Relaxed structures: Au2Al with Cu on 6 of 16 Au sites

The cell and atoms relaxed within their starting symmetry. The learned potential PET-MAD chose the sites of any additives.

The crystal (Al8Au10Cu6), relaxed in r2SCAN:
{"group": "Cm", "cell": {"a": 13.235, "b": 6.321, "c": 10.806, "beta": 127.62}, "sites": [["Al", "2a", 0.1967, 0, 0.7667], ["Al", "2a", 0.1981, 0.5, 0.7702], ["Al", "2a", 0.4291, 0, 0.7327], ["Al", "2a", 0.4292, 0.5, 0.729], ["Al", "4b", 0.0737, 0.243, 0.275], ["Al", "4b", 0.2987, 0.254, 0.2252], ["Au", "2a", 0.0906, 0.5, 0.1], ["Au", "2a", 0.281, 0, 0.4099], ["Au", "2a", 0.298, 0.5, 0.4264], ["Au", "2a", 0.3606, 0, 0.0681], ["Au", "2a", 0.376, 0.5, 0.0919], ["Au", "2a", 0.4947, 0, 0.3966], ["Au", "4b", 0.1268, 0.2472, 0.9079], ["Au", "4b", 0.2206, 0.2444, 0.5926], ["Cu", "2a", 0.0954, 0, 0.0953], ["Cu", "2a", 0.4983, 0.5, 0.4088], ["Cu", "4b", 0.003, 0.2513, 0.5999], ["Cu", "4b", 0.4035, 0.2707, 0.9016]]}
